Relaxed point defects in Ba2Sb3 (P21/c)

Each is one defect in a periodic cell, named by the atoms that it adds and removes. Nearby atoms may have rearranged, and its site needn't be the most stable one. Unless it was free, the lattice is the bulk crystal's, which may come from another functional.

Sn in place of one Sb atom (Ba32Sb47Sn, charge -1), loosely relaxed in r2SCAN+rVV10:
80
Lattice="-13.9377 0 -0.001 -6.9689 13.5162 -0.0005 0.071 0 -15.8805" pbc="T T T"
Ba -12.134 8.427 -15.764
Ba -5.17 8.41 -15.762
Ba -15.611 11.811 -15.782
Ba -8.656 11.797 -15.783
Sb -1.703 1.799 -14.753
Sb -8.653 1.763 -14.681
Sb -15.567 8.337 -14.613
Sb -8.593 8.315 -14.641
Sb -3.458 3.648 -13.356
Sb -20.145 12.876 -13.407
Sb -13.188 12.88 -13.386
Sb -10.419 3.636 -13.339
Sb -17.967 10.731 -13.271
Sb -11.004 10.731 -13.268
Sb -13.879 6.477 -13.21
Sb -6.908 6.463 -13.23
Ba -13.701 3.077 -12.077
Ba -6.733 3.084 -12.063
Ba -10.584 7.096 -11.998
Ba -3.625 7.093 -11.992
Ba -10.219 0.336 -11.808
Ba -3.242 0.331 -11.835
Ba -14.047 9.829 -11.734
Ba -7.088 9.825 -11.748
Sb -2.819 3.991 -10.555
Sb -13.892 13.236 -10.612
Sb -6.929 13.241 -10.632
Sb -9.77 4.008 -10.533
Sb -7.638 6.12 -10.454
Sb -17.316 10.407 -10.473
Sb -10.35 10.411 -10.473
Sb -14.617 6.1 -10.437
Sb -12.23 1.559 -9.186
Sb -5.228 1.561 -9.206
Sb -12.078 8.568 -9.065
Sb -5.108 8.566 -9.068
Ba -1.691 1.662 -8.061
Ba -5.21 5.06 -8.068
Ba -8.647 1.664 -8.048
Ba -12.133 5.054 -8.042
Ba -8.692 8.43 -7.809
Ba -15.661 8.464 -7.803
Ba -19.141 11.852 -7.813
Ba -12.172 11.852 -7.806
Sb -8.735 4.978 -6.861
Sb -15.739 4.953 -6.826
Sb -15.573 11.94 -6.685
Sb -8.617 11.938 -6.684
Sn -10.552 3.104 -5.491
Sb -3.534 3.106 -5.419
Sb -13.195 7.431 -5.442
Sb -6.232 7.412 -5.43
Sb -13.91 0.276 -5.268
Sb -18.025 9.523 -5.308
Sb -11.048 9.521 -5.318
Sb -6.942 0.267 -5.232
Ba -6.821 3.686 -4.165
Ba -13.752 3.696 -4.14
Ba -17.583 13.205 -4.077
Ba -10.623 13.166 -4.056
Ba -17.223 6.418 -3.895
Ba -10.249 6.382 -3.924
Ba -14.094 10.449 -3.798
Ba -7.122 10.44 -3.796
Sb -9.909 2.849 -2.705
Sb -6.966 7.038 -2.659
Sb -13.937 7.052 -2.669
Sb -2.876 2.781 -2.626
Sb -0.689 0.643 -2.495
Sb -7.705 0.686 -2.469
Sb -10.394 9.845 -2.524
Sb -17.363 9.866 -2.517
Sb -5.266 5.173 -1.275
Sb -12.259 5.199 -1.249
Sb -19.116 11.716 -1.12
Sb -12.15 11.727 -1.15
Ba -12.127 1.724 -0.136
Ba -5.226 1.71 -0.116
Ba -8.709 5.042 -0.142
Ba -15.672 5.097 -0.126

Sn in place of one Sb atom (Ba32Sb47Sn, charge +1), loosely relaxed in r2SCAN+rVV10:
80
Lattice="-13.9377 0 -0.001 -6.9689 13.5162 -0.0005 0.071 0 -15.8805" pbc="T T T"
Ba -5.161 8.411 -15.793
Ba -15.599 11.787 -15.801
Ba -8.667 11.828 -15.804
Ba -12.125 8.406 -15.733
Sb -8.662 1.775 -14.753
Sb -1.737 1.793 -14.757
Sb -15.544 8.344 -14.599
Sb -8.59 8.369 -14.569
Sb -10.522 3.602 -13.476
Sb -20.082 12.858 -13.483
Sb -13.165 12.875 -13.38
Sb -3.499 3.622 -13.335
Sb -6.859 6.52 -13.261
Sb -17.97 10.673 -13.319
Sb -13.837 6.501 -13.17
Sb -11.002 10.714 -13.243
Ba -13.744 3.142 -12.121
Ba -6.846 3.171 -12.002
Ba -3.588 7.03 -12.042
Ba -10.139 0.228 -11.902
Ba -10.471 6.983 -11.881
Ba -3.202 0.328 -11.826
Ba -7.155 10.022 -11.763
Ba -14.051 9.828 -11.715
Sb -20.717 13.44 -10.728
Sb -10.258 3.618 -10.634
Sb -13.872 13.248 -10.623
Sb -2.829 3.986 -10.539
Sb -17.418 10.265 -10.532
Sb -14.631 6.103 -10.411
Sb -7.152 6.548 -10.422
Sb -10.373 10.408 -10.448
Sb -5.205 1.576 -9.235
Sn -11.993 1.658 -9.143
Sb -12.087 8.555 -9.059
Sb -5.279 8.469 -9.024
Ba -1.652 1.682 -8.092
Ba -8.572 1.682 -8.045
Ba -5.151 4.961 -7.986
Ba -12.156 5.113 -8.014
Ba -19.135 11.888 -7.895
Ba -15.648 8.461 -7.794
Ba -12.178 11.86 -7.805
Ba -8.768 8.486 -7.741
Sb -15.721 4.959 -6.809
Sb -8.743 4.969 -6.784
Sb -15.589 11.939 -6.687
Sb -8.609 11.963 -6.716
Sb -10.481 3.108 -5.427
Sb -3.498 3.09 -5.404
Sb -13.215 7.424 -5.4
Sb -6.267 7.378 -5.432
Sb -18.071 9.508 -5.365
Sb -13.899 0.262 -5.279
Sb -11.089 9.531 -5.29
Sb -6.941 0.253 -5.249
Ba -13.747 3.694 -4.141
Ba -6.786 3.668 -4.128
Ba -17.589 13.179 -4.08
Ba -10.631 13.164 -4.061
Ba -17.221 6.422 -3.887
Ba -10.251 6.423 -3.877
Ba -14.108 10.444 -3.78
Ba -7.15 10.433 -3.81
Sb -6.961 7.025 -2.657
Sb -9.852 2.789 -2.628
Sb -2.872 2.784 -2.613
Sb -13.937 7.044 -2.639
Sb -17.398 9.859 -2.577
Sb -7.669 0.636 -2.489
Sb -0.703 0.649 -2.525
Sb -10.418 9.859 -2.51
Sb -12.244 5.173 -1.258
Sb -5.276 5.172 -1.247
Sb -19.107 11.701 -1.142
Sb -12.157 11.715 -1.119
Ba -12.189 1.684 -0.154
Ba -5.224 1.706 -0.095
Ba -15.66 5.094 -0.094
Ba -8.7 5.088 -0.134

Sn in place of one Sb atom (Ba32Sb47Sn, charge +3), loosely relaxed in r2SCAN+rVV10:
80
Lattice="-13.9377 0 -0.001 -6.9689 13.5162 -0.0005 0.071 0 -15.8805" pbc="T T T"
Ba -5.223 8.41 -15.786
Ba -15.594 11.805 -15.829
Ba -8.676 11.828 -15.81
Ba -12.171 8.405 -15.733
Sb -8.612 1.763 -14.719
Sb -1.707 1.774 -14.745
Sb -15.659 8.399 -14.562
Sb -8.657 8.404 -14.539
Sb -10.489 3.571 -13.456
Sb -20.129 12.923 -13.457
Sb -3.453 3.614 -13.306
Sb -17.938 10.614 -13.297
Sb -11.027 10.707 -13.261
Sb -13.222 12.95 -13.348
Sb -13.882 6.579 -13.156
Sb -6.917 6.55 -13.231
Ba -13.739 3.169 -12.159
Ba -6.816 3.19 -11.987
Ba -3.623 6.989 -11.998
Ba -10.111 0.197 -11.918
Ba -10.506 6.968 -11.874
Ba -3.184 0.299 -11.817
Ba -7.16 10.021 -11.756
Ba -14.077 9.884 -11.701
Sb -20.659 13.443 -10.709
Sb -10.236 3.608 -10.615
Sb -13.859 13.298 -10.58
Sb -2.781 3.954 -10.506
Sb -17.43 10.258 -10.505
Sb -10.399 10.389 -10.466
Sb -14.598 6.122 -10.409
Sb -7.166 6.543 -10.402
Sb -5.164 1.606 -9.208
Sn -12.027 1.73 -9.173
Sb -12.12 8.558 -9.067
Sb -5.296 8.467 -9.017
Ba -1.653 1.658 -8.059
Ba -8.506 1.725 -8.004
Ba -5.107 4.973 -7.97
Ba -12.133 5.137 -7.988
Ba -15.668 8.434 -7.789
Ba -19.166 11.856 -7.842
Ba -12.187 11.859 -7.79
Ba -8.784 8.511 -7.729
Sb -15.672 4.947 -6.791
Sb -8.702 5.002 -6.78
Sb -15.651 11.949 -6.731
Sb -8.625 11.956 -6.692
Sb -10.439 3.147 -5.408
Sb -3.462 3.101 -5.384
Sb -6.264 7.35 -5.438
Sb -13.208 7.407 -5.399
Sb -13.905 0.24 -5.259
Sb -18.05 9.526 -5.343
Sb -11.096 9.537 -5.277
Sb -6.966 0.197 -5.242
Ba -6.748 3.638 -4.122
Ba -13.717 3.672 -4.122
Ba -17.605 13.19 -4.063
Ba -10.644 13.167 -4.048
Ba -17.203 6.424 -3.881
Ba -10.241 6.437 -3.853
Ba -14.132 10.415 -3.79
Ba -7.159 10.406 -3.8
Sb -6.946 6.994 -2.665
Sb -9.823 2.789 -2.617
Sb -2.853 2.784 -2.599
Sb -13.917 7.012 -2.642
Sb -17.419 9.848 -2.554
Sb -7.661 0.622 -2.493
Sb -0.69 0.626 -2.516
Sb -10.445 9.868 -2.493
Sb -12.224 5.166 -1.235
Sb -5.257 5.158 -1.248
Sb -19.127 11.702 -1.147
Sb -12.2 11.717 -1.121
Ba -12.168 1.682 -0.158
Ba -5.202 1.704 -0.1
Ba -15.661 5.107 -0.087
Ba -8.68 5.105 -0.124

Sn in place of one Sb atom (Ba32Sb47Sn, atomic moments summing to 0.4 μB), relaxed in r2SCAN+rVV10:
80
Lattice="-13.9377 0 -0.001 -6.9689 13.5162 -0.0005 0.071 0 -15.8805" pbc="T T T"
Ba -12.149 8.407 -15.76
Ba -5.17 8.398 -15.76
Ba -15.625 11.806 -15.773
Ba -8.665 11.832 -15.785
Sb -8.695 1.801 -14.759
Sb -1.735 1.824 -14.766
Sb -15.573 8.347 -14.597
Sb -8.602 8.343 -14.616
Sb -10.442 3.657 -13.373
Sb -3.468 3.671 -13.361
Sb -20.156 12.871 -13.397
Sb -13.195 12.879 -13.385
Sb -17.973 10.722 -13.266
Sb -11.013 10.729 -13.275
Sb -13.883 6.491 -13.196
Sb -6.918 6.487 -13.201
Ba -13.717 3.089 -12.095
Ba -6.747 3.082 -12.085
Ba -10.594 7.102 -11.993
Ba -3.632 7.103 -11.979
Ba -10.222 0.343 -11.842
Ba -3.258 0.346 -11.845
Ba -14.056 9.838 -11.723
Ba -7.088 9.834 -11.736
Sb -9.795 3.981 -10.575
Sb -2.827 3.994 -10.563
Sb -13.91 13.245 -10.618
Sb -6.944 13.255 -10.634
Sb -17.328 10.415 -10.463
Sb -10.364 10.415 -10.481
Sb -14.625 6.096 -10.431
Sb -7.664 6.096 -10.437
Sb -12.229 1.576 -9.216
Sb -5.256 1.564 -9.2
Sb -12.079 8.562 -9.059
Sb -5.115 8.563 -9.057
Ba -8.668 1.663 -8.068
Ba -1.695 1.679 -8.106
Ba -12.129 5.054 -8.08
Ba -5.183 5.052 -8.078
Ba -15.659 8.473 -7.807
Ba -8.694 8.472 -7.819
Ba -12.185 11.843 -7.817
Ba -19.179 11.863 -7.822
Sb -15.707 4.944 -6.834
Sb -8.747 4.959 -6.828
Sb -15.603 11.944 -6.684
Sb -8.645 11.959 -6.667
Sb -13.157 7.42 -5.453
Sb -10.47 3.113 -5.408
Sb -3.501 3.106 -5.42
Sb -6.213 7.416 -5.45
Sn -13.871 0.191 -5.253
Sb -6.936 0.261 -5.279
Sb -18.023 9.541 -5.317
Sb -11.018 9.554 -5.308
Ba -6.772 3.668 -4.165
Ba -13.734 3.681 -4.145
Ba -17.567 13.181 -4.03
Ba -10.633 13.184 -4.028
Ba -17.197 6.432 -3.91
Ba -10.224 6.418 -3.904
Ba -14.094 10.421 -3.809
Ba -7.131 10.383 -3.751
Sb -13.91 7.021 -2.692
Sb -6.935 7.001 -2.684
Sb -9.812 2.793 -2.612
Sb -2.864 2.803 -2.606
Sb -7.628 0.623 -2.503
Sb -0.693 0.654 -2.509
Sb -17.366 9.852 -2.517
Sb -10.408 9.857 -2.504
Sb -5.23 5.148 -1.29
Sb -12.221 5.173 -1.28
Sb -19.108 11.7 -1.115
Sb -12.165 11.711 -1.131
Ba -12.199 1.702 -0.122
Ba -5.221 1.703 -0.101
Ba -15.642 5.117 -0.12
Ba -8.679 5.101 -0.121

Sn in place of one Sb atom (Ba32Sb47Sn, charge +2, atomic moments summing to 0.4 μB), relaxed in r2SCAN+rVV10:
80
Lattice="-13.9377 0 -0.001 -6.9689 13.5162 -0.0005 0.071 0 -15.8805" pbc="T T T"
Ba -5.185 8.402 -15.798
Ba -15.603 11.78 -15.802
Ba -8.682 11.815 -15.804
Ba -12.138 8.406 -15.743
Sb -1.753 1.783 -14.768
Sb -8.666 1.784 -14.73
Sb -15.578 8.348 -14.616
Sb -8.61 8.369 -14.559
Sb -10.52 3.584 -13.463
Sb -20.085 12.86 -13.495
Sb -13.175 12.89 -13.382
Sb -3.495 3.622 -13.334
Sb -17.955 10.65 -13.314
Sb -11.008 10.706 -13.262
Sb -13.853 6.541 -13.182
Sb -6.884 6.524 -13.244
Ba -13.767 3.17 -12.212
Ba -10.102 0.197 -11.95
Ba -6.817 3.153 -11.991
Ba -3.597 7.002 -12.04
Ba -10.493 6.97 -11.878
Ba -3.209 0.303 -11.821
Ba -7.152 9.977 -11.768
Ba -14.058 9.842 -11.723
Sb -20.646 13.434 -10.738
Sb -10.254 3.55 -10.609
Sb -13.861 13.259 -10.616
Sb -2.8 3.964 -10.54
Sb -17.437 10.25 -10.525
Sb -10.385 10.399 -10.466
Sb -14.608 6.104 -10.424
Sb -7.17 6.573 -10.409
Sb -5.195 1.575 -9.219
Sn -12.058 1.732 -9.186
Sb -12.109 8.565 -9.068
Sb -5.303 8.464 -9.022
Ba -1.708 1.647 -8.067
Ba -8.513 1.706 -8.02
Ba -5.14 4.981 -7.98
Ba -12.151 5.17 -7.975
Ba -15.649 8.436 -7.8
Ba -19.168 11.842 -7.843
Ba -12.19 11.852 -7.801
Ba -8.751 8.486 -7.744
Sb -15.696 4.935 -6.818
Sb -8.739 4.964 -6.793
Sb -8.613 11.945 -6.717
Sb -15.619 11.958 -6.716
Sb -10.473 3.099 -5.433
Sb -3.487 3.089 -5.4
Sb -13.207 7.428 -5.398
Sb -6.257 7.374 -5.433
Sb -18.068 9.5 -5.355
Sb -13.903 0.257 -5.292
Sb -11.081 9.53 -5.294
Sb -6.95 0.239 -5.25
Ba -13.736 3.678 -4.136
Ba -6.774 3.66 -4.13
Ba -17.6 13.193 -4.077
Ba -10.637 13.168 -4.07
Ba -17.216 6.417 -3.884
Ba -10.245 6.427 -3.87
Ba -14.121 10.435 -3.797
Ba -7.157 10.418 -3.808
Sb -6.959 7.015 -2.666
Sb -9.845 2.795 -2.637
Sb -2.862 2.777 -2.617
Sb -13.936 7.033 -2.642
Sb -17.401 9.849 -2.574
Sb -7.674 0.634 -2.5
Sb -0.694 0.632 -2.54
Sb -10.424 9.853 -2.512
Sb -12.24 5.172 -1.255
Sb -5.274 5.167 -1.253
Sb -19.113 11.691 -1.137
Sb -12.165 11.71 -1.131
Ba -12.181 1.688 -0.178
Ba -5.225 1.706 -0.111
Ba -15.664 5.093 -0.107
Ba -8.696 5.097 -0.141

One Ba vacancy (Ba31Sb48), relaxed in r2SCAN+rVV10:
79
Lattice="13.9377 0 0.001 -20.9066 -13.5162 -0.0015 0.071 0 -15.8805" pbc="T T T"
Ba 5.278 -1.838 -15.822
Ba -1.656 -1.666 -15.82
Ba -5.168 -5.162 -15.7
Ba 1.82 -5.078 -15.739
Sb -15.495 -11.852 -14.777
Sb -8.696 -11.747 -14.723
Sb -1.731 -5.069 -14.652
Sb 5.375 -5.21 -14.542
Sb -3.399 -9.96 -13.371
Sb -10.438 -9.886 -13.367
Sb 0.759 -0.653 -13.383
Sb 7.226 -0.215 -13.37
Sb 2.928 -2.785 -13.256
Sb -0.031 -6.885 -13.151
Sb -3.524 -3.278 -13.162
Sb -6.814 -7.006 -13.105
Ba -6.752 -10.416 -12.081
Ba -13.688 -10.312 -12.074
Ba 3.341 -6.419 -11.998
Ba -10.334 -13.333 -11.938
Ba -17.234 -13.212 -11.796
Ba 7.083 -3.711 -11.757
Ba -0.116 -3.664 -11.686
Sb -2.866 -9.429 -10.672
Sb -9.834 -9.564 -10.58
Sb -0.019 -0.263 -10.636
Sb -0.792 -7.36 -10.492
Sb 3.653 -3.106 -10.492
Sb 6.902 -0.265 -10.529
Sb -7.701 -7.423 -10.428
Sb -3.355 -3.218 -10.349
Sb -12.245 -11.908 -9.29
Sb -5.301 -11.941 -9.221
Sb 1.892 -4.934 -9.073
Sb -5.131 -4.929 -8.884
Ba -8.699 -11.851 -8.089
Ba -15.672 -11.799 -8.086
Ba -12.183 -8.424 -8.087
Ba -5.178 -8.416 -8.136
Ba -1.721 -5.093 -7.813
Ba 5.279 -5.042 -7.832
Ba 1.759 -1.658 -7.849
Ba 8.743 -1.622 -7.802
Sb -8.782 -8.561 -6.833
Sb -1.795 -8.568 -6.762
Sb -1.658 -1.571 -6.68
Sb 5.316 -1.542 -6.712
Sb -10.485 -10.413 -5.415
Sb -3.5 -10.412 -5.359
Sb -6.237 -6.114 -5.434
Sb 0.736 -6.104 -5.408
Sb -13.906 -13.22 -5.306
Sb -6.934 -13.226 -5.305
Sb -4.084 -3.978 -5.344
Sb 2.883 -3.984 -5.342
Ba -6.791 -9.809 -4.187
Ba -13.738 -9.83 -4.128
Ba 3.327 -0.33 -4.07
Ba 10.283 -0.342 -4.048
Ba -10.239 -7.094 -3.882
Ba -3.287 -7.067 -3.879
Ba -0.159 -3.064 -3.811
Ba 6.832 -3.072 -3.815
Sb -6.95 -6.487 -2.666
Sb 0.004 -6.488 -2.652
Sb -2.803 -10.766 -2.585
Sb -9.791 -10.728 -2.638
Sb 3.531 -3.666 -2.564
Sb -14.585 -12.919 -2.533
Sb -7.644 -12.852 -2.545
Sb -3.426 -3.669 -2.519
Sb -5.254 -8.365 -1.298
Sb -12.243 -8.317 -1.235
Sb 1.817 -1.808 -1.155
Sb 8.784 -1.836 -1.13
Ba -12.12 -11.815 -0.179
Ba -5.208 -11.839 -0.123
Ba -8.644 -8.421 -0.085
Ba -1.723 -8.397 -0.077
